CsScF4 (I-4m2)

This crystal was modelled from CsGaF4 (I-4m2; itself a randomly generated crystal) by replacing Ga by Sc.

How was it computed?
The geometry is from PBEsol (VASP, 520 eV cutoff) under symmetry constraints. Values from the machine-learned potential SevenNet-l3i5 and SCAN (VASP) follow a separate relaxation.

Computing times, on virtual CPUs of a shared server
Method | k-points | One run
PBEsol (VASP) | 6×6×6 | 86 s on 1 CPU
SCAN (VASP) | 6×6×6 | 4.9 min on 1 CPU
SevenNet-l3i5 | n/a | under 1 s on 1 CPU
One run is the wall time to compute the 6-atom cell from scratch, at fixed geometry with those k-points, plus any analysis of its bands, orbitals and charges, which differs between methods.

Where are the atoms?
The crystal is tetragonal (I-4m2). Its primitive cell in JSON:
{"lattice_angstrom": [[-4.0542, 4.0542, 1.8503], [4.0542, -4.0542, 1.8503], [4.0542, 4.0542, -1.8503]], "species": ["F", "F", "F", "F", "Sc", "Cs"], "fractional": [[0.4349, 0.2327, 0.2021], [0.0306, 0.2327, 0.7979], [0.7673, 0.9694, 0.2021], [0.7673, 0.5651, 0.7979], [0.5, 0.5, 0.0], [0.25, 0.75, 0.5]]}

What is known of its stability?
At 0 K, PBEsol finds it unstable, with imaginary vibration at the zone centre (down to 78i cm⁻¹).

What does the calculation predict?
Band gap (eV): PBEsol gives 6.60, SCAN gives 7.24
Formation energy (eV/atom): PBEsol gives −3.461, SevenNet-l3i5 gives −3.508
Volume per atom (Å³): PBEsol gives 20.27, SevenNet-l3i5 gives 22.44, SCAN gives 20.25
Bulk modulus (GPa): SevenNet-l3i5 gives 13
Harmonic-mean electron mass (m_e): PBEsol gives 1.671, SCAN gives 2.829

In PBEsol the gap is direct; the valence edge is mainly F p; the conduction edge is mainly Sc d. In GPAW, PBEsol gives a harmonic-mean electron mass of 1.367 m_e. RPBE in the program GPAW disagrees on the volume per atom, giving 25.05 Å³. Local-orbital LDA in the program SIESTA disagrees on the volume per atom, giving 18.25 Å³.